Relaxed surfaces of GeBi30In32Te (Cm)

Miller indices refer to the conventional cell with roughly a = 13.7 Å, b = 13.7 Å, c = 20.6 Å, beta = 90.0°. A slab's termination, or an adsorbate's site, needn't be the most stable one. Unless it was free, the lattice is the bulk crystal's, which may come from another functional.

A (001) slab (30 Bi, 1 Ge, 32 In and 1 Te atoms), relaxed in r2SCAN with the first 40 atoms held:
64
Lattice="9.6961 0 0 0.0056 9.6961 0 0 0 33.7852" pbc="T T F"
Bi 2.43 2.428 11.012
Bi 7.27 2.429 11.022
Bi 2.433 7.269 11.022
Bi 7.269 7.265 11.028
Bi 4.853 4.851 12.424
Bi 9.692 4.852 12.426
Bi 4.857 9.689 12.426
Bi 9.695 9.689 12.426
In 4.851 2.423 14.317
In 9.695 2.423 14.318
In 2.426 4.85 14.317
In 7.274 4.851 14.323
In 4.855 7.271 14.323
In 9.697 7.271 14.325
In 2.428 9.693 14.318
In 7.277 9.693 14.325
Bi 2.429 2.427 16.209
Bi 7.271 2.428 16.213
Bi 2.432 7.27 16.213
Bi 7.274 7.27 16.217
Bi 4.845 0.001 17.642
Bi 0.003 4.845 17.642
Bi 4.845 4.843 17.645
Bi 9.7 9.695 17.61
In 2.408 0.002 19.512
In 0.004 2.408 19.512
In 4.847 2.424 19.539
In 2.427 4.846 19.539
In 7.272 4.853 19.537
In 4.857 7.269 19.537
In 9.696 7.287 19.517
In 7.293 9.692 19.517
Bi 2.402 2.4 21.413
Bi 7.298 2.404 21.414
Bi 2.409 7.297 21.414
Bi 7.297 7.293 21.425
Ge 0.02 0.02 22.761
Bi 4.85 0.001 22.754
Bi 0.003 4.85 22.754
Bi 4.838 4.835 22.805
Bi 4.852 4.849 7.237
Bi 9.696 4.851 7.242
Bi 4.856 9.693 7.242
Bi 9.698 9.693 7.247
In 4.851 2.424 9.075
In 9.696 2.425 9.08
In 2.427 4.85 9.075
In 7.273 4.848 9.079
In 4.853 7.27 9.079
In 9.698 7.271 9.089
In 2.43 9.695 9.08
In 7.276 9.694 9.089
In 7.415 0.102 24.458
In 0.106 7.415 24.458
In 2.313 0.05 24.581
In 0.051 2.313 24.581
In 7.299 4.736 24.641
In 4.74 7.297 24.641
In 4.831 2.385 24.758
In 2.387 4.83 24.758
Te 7.286 7.281 26.21
Bi 7.319 2.383 26.507
Bi 2.388 7.317 26.507
Bi 2.402 2.401 26.554

A (001) slab (30 Bi, 1 Ge, 32 In and 1 Te atoms), relaxed in r2SCAN with the first 32 atoms held:
64
Lattice="9.6961 0 0 0.0056 9.6961 0 0 0 33.7852" pbc="T T F"
Bi 2.402 2.401 5.981
Bi 7.319 2.383 6.028
Bi 2.388 7.317 6.028
Te 7.286 7.281 6.325
In 4.831 2.385 7.777
In 2.387 4.83 7.777
In 7.299 4.736 7.894
In 4.74 7.297 7.894
In 2.313 0.05 7.954
In 0.051 2.313 7.954
In 7.415 0.102 8.077
In 0.106 7.415 8.077
Bi 4.838 4.835 9.73
Ge 0.02 0.02 9.775
Bi 4.85 0.001 9.781
Bi 0.003 4.85 9.781
Bi 2.402 2.4 11.122
Bi 7.298 2.404 11.121
Bi 2.409 7.297 11.121
Bi 7.297 7.293 11.11
In 2.408 0.002 13.023
In 0.004 2.408 13.023
In 4.847 2.424 12.996
In 2.427 4.846 12.996
In 7.272 4.853 12.998
In 4.857 7.269 12.998
In 9.696 7.287 13.018
In 7.293 9.692 13.018
Bi 4.845 0.001 14.893
Bi 0.003 4.845 14.893
Bi 4.845 4.843 14.89
Bi 9.7 9.695 14.925
Bi 2.426 2.424 16.529
Bi 7.269 2.426 16.527
Bi 2.43 7.268 16.527
Bi 7.271 7.267 16.53
In 7.27 -0.001 18.419
In 4.847 2.423 18.428
In 9.696 2.423 18.423
In 2.426 4.846 18.428
In 7.272 4.845 18.426
In 0.004 7.27 18.419
In 4.849 7.269 18.426
In 2.429 9.695 18.423
Bi 4.849 4.846 20.347
Bi 9.698 4.847 20.342
Bi 4.853 9.695 20.342
Bi 9.7 9.694 20.34
Bi 2.423 2.421 21.833
Bi 7.273 2.419 21.834
Bi 2.423 7.272 21.834
Bi 7.278 7.274 21.837
In 2.422 -0.001 23.764
In 0.001 2.422 23.764
In 4.848 2.421 23.762
In 2.424 4.846 23.762
In 7.274 4.846 23.76
In 4.85 7.272 23.76
In 9.699 7.271 23.767
In 7.277 9.695 23.767
Bi 0 0 25.608
Bi 4.85 4.847 25.599
Bi 9.697 4.845 25.604
Bi 4.851 9.694 25.604

A (001) slab with H added as an adsorbate (30 Bi, 1 Ge, 1 H, 32 In and 1 Te atoms), relaxed in r2SCAN with the first 32 atoms held:
65
Lattice="9.6961 0 0 0.0056 9.6961 0 0 0 33.7852" pbc="T T F"
Bi 4.852 4.849 5.987
Bi 9.696 4.851 5.992
Bi 4.856 9.693 5.992
Bi 9.698 9.693 5.997
In 4.851 2.424 7.825
In 9.696 2.425 7.83
In 2.427 4.85 7.825
In 7.273 4.848 7.829
In 4.853 7.27 7.829
In 9.698 7.271 7.839
In 2.43 9.695 7.83
In 7.276 9.694 7.839
Bi 2.43 2.428 9.762
Bi 7.27 2.429 9.772
Bi 2.433 7.269 9.772
Bi 7.269 7.265 9.778
Bi 4.853 4.851 11.174
Bi 9.692 4.852 11.176
Bi 4.857 9.689 11.176
Bi 9.695 9.689 11.176
In 4.851 2.423 13.067
In 9.695 2.423 13.068
In 2.426 4.85 13.067
In 7.274 4.851 13.073
In 4.855 7.271 13.073
In 9.697 7.271 13.075
In 2.428 9.693 13.068
In 7.277 9.693 13.075
Bi 2.429 2.427 14.959
Bi 7.271 2.428 14.963
Bi 2.432 7.27 14.963
Bi 7.274 7.27 14.967
Bi 0.004 4.864 16.539
Bi 9.693 9.676 16.538
Bi 4.853 4.87 16.558
Bi 4.862 9.665 16.575
In 0.005 2.415 18.404
In 4.858 2.428 18.411
In 2.426 4.855 18.44
In 7.281 4.858 18.437
In 2.413 9.674 18.428
In 4.853 7.26 18.496
In 9.688 7.273 18.46
In 7.294 9.672 18.461
Bi 2.428 2.401 20.315
Bi 7.29 2.418 20.322
Bi 2.404 7.274 20.352
Bi 7.283 7.256 20.363
Bi 4.829 0.07 21.758
Ge 0.048 0.189 21.814
Bi 4.818 4.742 21.888
Bi 0.064 4.685 21.969
H 9.63 8.317 22.466
In 7.385 0.226 23.461
In 4.71 7.313 23.52
In 2.31 0.109 23.622
In 7.234 4.698 23.732
In 0.049 2.303 23.913
In 4.809 2.321 23.865
In 0.114 7 23.899
In 2.506 4.762 23.95
Te 7.238 7.411 25.207
Bi 2.489 7.432 25.585
Bi 7.242 2.406 25.669
Bi 2.466 2.355 25.76

A (001) slab with H added as an adsorbate (30 Bi, 1 Ge, 1 H, 32 In and 1 Te atoms), relaxed in r2SCAN with the first 32 atoms held:
65
Lattice="9.6961 0 0 0.0056 9.6961 0 0 0 33.7852" pbc="T T F"
Bi 4.852 4.849 5.987
Bi 9.696 4.851 5.992
Bi 4.856 9.693 5.992
Bi 9.698 9.693 5.997
In 4.851 2.424 7.825
In 9.696 2.425 7.83
In 2.427 4.85 7.825
In 7.273 4.848 7.829
In 4.853 7.27 7.829
In 9.698 7.271 7.839
In 2.43 9.695 7.83
In 7.276 9.694 7.839
Bi 2.43 2.428 9.762
Bi 7.27 2.429 9.772
Bi 2.433 7.269 9.772
Bi 7.269 7.265 9.778
Bi 4.853 4.851 11.174
Bi 9.692 4.852 11.176
Bi 4.857 9.689 11.176
Bi 9.695 9.689 11.176
In 4.851 2.423 13.067
In 9.695 2.423 13.068
In 2.426 4.85 13.067
In 7.274 4.851 13.073
In 4.855 7.271 13.073
In 9.697 7.271 13.075
In 2.428 9.693 13.068
In 7.277 9.693 13.075
Bi 2.429 2.427 14.959
Bi 7.271 2.428 14.963
Bi 2.432 7.27 14.963
Bi 7.274 7.27 14.967
Bi 4.86 4.857 16.54
Bi 9.69 4.855 16.538
Bi 4.86 9.687 16.538
Bi 9.692 9.686 16.52
In 2.415 0.017 18.404
In 0.019 2.415 18.404
In 4.889 2.426 18.411
In 7.273 4.831 18.441
In 2.429 4.888 18.411
In 4.835 7.27 18.441
In 9.674 7.283 18.435
In 7.289 9.67 18.435
Bi 7.328 2.376 20.331
Bi 2.462 2.461 20.284
Bi 7.245 7.241 20.323
Bi 2.381 7.326 20.331
Ge 0.173 0.173 21.741
Bi 4.814 0.052 21.812
Bi 0.055 4.813 21.812
Bi 4.794 4.791 21.848
H 8.823 8.818 22.56
In 7.228 0.186 23.617
In 7.279 4.714 23.603
In 0.19 7.228 23.617
In 4.718 7.277 23.603
In 2.3 0.002 23.665
In 0.004 2.3 23.665
In 4.759 2.406 23.857
In 2.409 4.758 23.857
Te 7.331 7.327 25.186
Bi 7.284 2.459 25.597
Bi 2.463 7.283 25.597
Bi 2.332 2.331 25.652

A (001) slab with Cl added as an adsorbate (30 Bi, 1 Cl, 1 Ge, 32 In and 1 Te atoms), relaxed in r2SCAN with the first 32 atoms held:
65
Lattice="9.6961 0 0 0.0056 9.6961 0 0 0 33.7852" pbc="T T F"
Bi 2.402 2.401 5.981
Bi 7.319 2.383 6.028
Bi 2.388 7.317 6.028
Te 7.286 7.281 6.325
In 4.831 2.385 7.777
In 2.387 4.83 7.777
In 7.299 4.736 7.894
In 4.74 7.297 7.894
In 2.313 0.05 7.954
In 0.051 2.313 7.954
In 7.415 0.102 8.077
In 0.106 7.415 8.077
Bi 4.838 4.835 9.73
Ge 0.02 0.02 9.775
Bi 4.85 0.001 9.781
Bi 0.003 4.85 9.781
Bi 2.402 2.4 11.122
Bi 7.298 2.404 11.121
Bi 2.409 7.297 11.121
Bi 7.297 7.293 11.11
In 2.408 0.002 13.023
In 0.004 2.408 13.023
In 4.847 2.424 12.996
In 2.427 4.846 12.996
In 7.272 4.853 12.998
In 4.857 7.269 12.998
In 9.696 7.287 13.018
In 7.293 9.692 13.018
Bi 4.845 0.001 14.893
Bi 0.003 4.845 14.893
Bi 4.845 4.843 14.89
Bi 9.7 9.695 14.925
Bi 7.304 7.266 16.448
Bi 2.391 2.425 16.537
Bi 7.268 2.426 16.535
Bi 2.425 7.267 16.479
In 4.877 7.268 18.301
In 4.824 2.422 18.429
In 9.679 2.422 18.447
In 2.418 4.859 18.393
In 7.288 4.875 18.381
In 0.012 7.269 18.362
In 2.419 9.681 18.388
In 7.291 9.665 18.375
Bi 4.847 4.929 20.303
Bi 9.69 4.896 20.311
Bi 4.85 9.609 20.298
Bi 9.692 9.642 20.308
Bi 2.454 2.422 21.615
Bi 7.091 2.421 21.738
Bi 2.568 7.27 21.694
Bi 7.381 7.268 22.046
In 0.001 2.423 23.366
In 2.409 4.895 23.595
In 2.413 9.645 23.593
In 4.665 2.423 23.715
In 4.86 7.269 23.748
In 7.254 0.145 23.779
In 7.257 4.697 23.782
In 8.954 7.269 24.784
Bi 4.815 0.008 25.539
Bi 0.149 0.288 25.539
Bi 0.152 4.553 25.543
Bi 4.817 4.836 25.541
Cl 7.254 7.27 26.642

A (001) slab with Cl added as an adsorbate (30 Bi, 1 Cl, 1 Ge, 32 In and 1 Te atoms), relaxed in r2SCAN with the first 32 atoms held:
65
Lattice="9.6961 0 0 0.0056 9.6961 0 0 0 33.7852" pbc="T T F"
Bi 4.852 4.849 5.987
Bi 9.696 4.851 5.992
Bi 4.856 9.693 5.992
Bi 9.698 9.693 5.997
In 4.851 2.424 7.825
In 9.696 2.425 7.83
In 2.427 4.85 7.825
In 7.273 4.848 7.829
In 4.853 7.27 7.829
In 9.698 7.271 7.839
In 2.43 9.695 7.83
In 7.276 9.694 7.839
Bi 2.43 2.428 9.762
Bi 7.27 2.429 9.772
Bi 2.433 7.269 9.772
Bi 7.269 7.265 9.778
Bi 4.853 4.851 11.174
Bi 9.692 4.852 11.176
Bi 4.857 9.689 11.176
Bi 9.695 9.689 11.176
In 4.851 2.423 13.067
In 9.695 2.423 13.068
In 2.426 4.85 13.067
In 7.274 4.851 13.073
In 4.855 7.271 13.073
In 9.697 7.271 13.075
In 2.428 9.693 13.068
In 7.277 9.693 13.075
Bi 2.429 2.427 14.959
Bi 7.271 2.428 14.963
Bi 2.432 7.27 14.963
Bi 7.274 7.27 14.967
Bi 4.853 0.014 16.528
Bi 9.691 4.825 16.608
Bi 4.849 4.857 16.559
Bi 9.699 9.684 16.575
In 2.437 0.021 18.427
In 7.261 0 18.44
In 4.848 2.433 18.418
In 4.842 7.293 18.414
In 9.695 2.393 18.486
In 7.257 4.849 18.475
In 2.434 4.857 18.465
In 9.682 7.268 18.501
Bi 2.459 2.414 20.353
Bi 7.236 2.39 20.36
Bi 2.454 7.317 20.376
Bi 7.209 7.291 20.385
Bi 9.67 4.835 21.625
Bi 4.807 4.983 21.736
Ge 0.035 9.529 21.746
Bi 4.83 0.088 22.003
In 0.084 2.291 23.283
In 7.517 0.03 23.497
In 7.223 4.645 23.518
In 0.122 7.24 23.453
In 2.438 4.807 23.655
In 4.767 7.299 23.711
In 2.199 9.689 23.655
In 4.877 1.554 24.811
Te 7.356 7.166 25.17
Bi 2.168 2.522 25.533
Bi 7.607 2.468 25.497
Bi 2.388 7.274 25.512
Cl 4.858 9.546 26.627

A (001) slab with Cl added as an adsorbate (30 Bi, 1 Cl, 1 Ge, 32 In and 1 Te atoms), relaxed in r2SCAN with the first 32 atoms held:
65
Lattice="9.6961 0 0 0.0056 9.6961 0 0 0 33.7852" pbc="T T F"
Bi 2.402 2.401 5.981
Bi 7.319 2.383 6.028
Bi 2.388 7.317 6.028
Te 7.286 7.281 6.325
In 4.831 2.385 7.777
In 2.387 4.83 7.777
In 7.299 4.736 7.894
In 4.74 7.297 7.894
In 2.313 0.05 7.954
In 0.051 2.313 7.954
In 7.415 0.102 8.077
In 0.106 7.415 8.077
Bi 4.838 4.835 9.73
Ge 0.02 0.02 9.775
Bi 4.85 0.001 9.781
Bi 0.003 4.85 9.781
Bi 2.402 2.4 11.122
Bi 7.298 2.404 11.121
Bi 2.409 7.297 11.121
Bi 7.297 7.293 11.11
In 2.408 0.002 13.023
In 0.004 2.408 13.023
In 4.847 2.424 12.996
In 2.427 4.846 12.996
In 7.272 4.853 12.998
In 4.857 7.269 12.998
In 9.696 7.287 13.018
In 7.293 9.692 13.018
Bi 4.845 0.001 14.893
Bi 0.003 4.845 14.893
Bi 4.845 4.843 14.89
Bi 9.7 9.695 14.925
Bi 2.431 2.424 16.515
Bi 7.267 2.425 16.503
Bi 2.428 7.27 16.504
Bi 7.273 7.269 16.514
In 7.27 0.005 18.388
In 4.856 2.422 18.4
In 9.689 2.421 18.387
In 7.271 4.842 18.393
In 2.427 4.854 18.394
In 0.008 7.271 18.394
In 4.845 7.269 18.389
In 2.429 9.688 18.395
Bi 9.692 0.001 20.303
Bi 9.696 4.844 20.303
Bi 4.85 4.85 20.307
Bi 4.856 9.688 20.304
Bi 7.277 7.272 21.654
Bi 2.429 2.421 21.791
Bi 7.271 2.426 21.819
Bi 2.423 7.273 21.815
In 0.025 2.421 23.748
In 2.425 4.824 23.75
In 7.269 4.895 23.676
In 4.898 7.27 23.673
In 9.649 7.272 23.676
In 7.274 9.651 23.679
In 2.423 0.024 23.762
In 4.814 2.419 23.769
Bi 9.695 4.847 25.532
Bi 4.848 4.851 25.539
Bi 4.857 9.683 25.546
Bi 9.697 9.693 25.539
Cl 2.421 2.423 26.211

A (001) slab (30 Bi, 1 Ge, 32 In and 1 Te atoms), relaxed in r2SCAN with the first 32 atoms held:
64
Lattice="9.6961 0 0 0.0056 9.6961 0 0 0 33.7852" pbc="T T F"
Bi 4.852 4.849 5.987
Bi 9.696 4.851 5.992
Bi 4.856 9.693 5.992
Bi 9.698 9.693 5.997
In 4.851 2.424 7.825
In 9.696 2.425 7.83
In 2.427 4.85 7.825
In 7.273 4.848 7.829
In 4.853 7.27 7.829
In 9.698 7.271 7.839
In 2.43 9.695 7.83
In 7.276 9.694 7.839
Bi 2.43 2.428 9.762
Bi 7.27 2.429 9.772
Bi 2.433 7.269 9.772
Bi 7.269 7.265 9.778
Bi 4.853 4.851 11.174
Bi 9.692 4.852 11.176
Bi 4.857 9.689 11.176
Bi 9.695 9.689 11.176
In 4.851 2.423 13.067
In 9.695 2.423 13.068
In 2.426 4.85 13.067
In 7.274 4.851 13.073
In 4.855 7.271 13.073
In 9.697 7.271 13.075
In 2.428 9.693 13.068
In 7.277 9.693 13.075
Bi 2.429 2.427 14.959
Bi 7.271 2.428 14.963
Bi 2.432 7.27 14.963
Bi 7.274 7.27 14.967
Bi 4.855 0.003 16.585
Bi 9.688 -0.001 16.553
Bi 4.855 4.858 16.58
Bi 9.696 4.862 16.584
In 2.41 0.007 18.438
In 0.001 2.417 18.437
In 7.287 0 18.461
In 4.849 2.436 18.465
In 2.432 4.855 18.463
In 7.271 4.857 18.472
In 4.854 7.274 18.473
In 9.693 7.294 18.461
Bi 2.403 2.41 20.349
Bi 7.295 2.413 20.356
Bi 2.411 7.3 20.356
Bi 7.287 7.288 20.365
Ge 0.033 0.04 21.791
Bi 4.827 0.026 21.795
Bi 0.02 4.834 21.796
Bi 4.817 4.821 21.875
In 0.111 7.423 23.448
In 7.415 0.114 23.45
In 2.306 0.065 23.611
In 0.053 2.313 23.613
In 7.302 4.744 23.66
In 4.742 7.308 23.657
In 4.826 2.384 23.814
In 2.379 4.835 23.811
Te 7.294 7.297 25.215
Bi 7.327 2.388 25.529
Bi 2.386 7.338 25.526
Bi 2.392 2.402 25.599
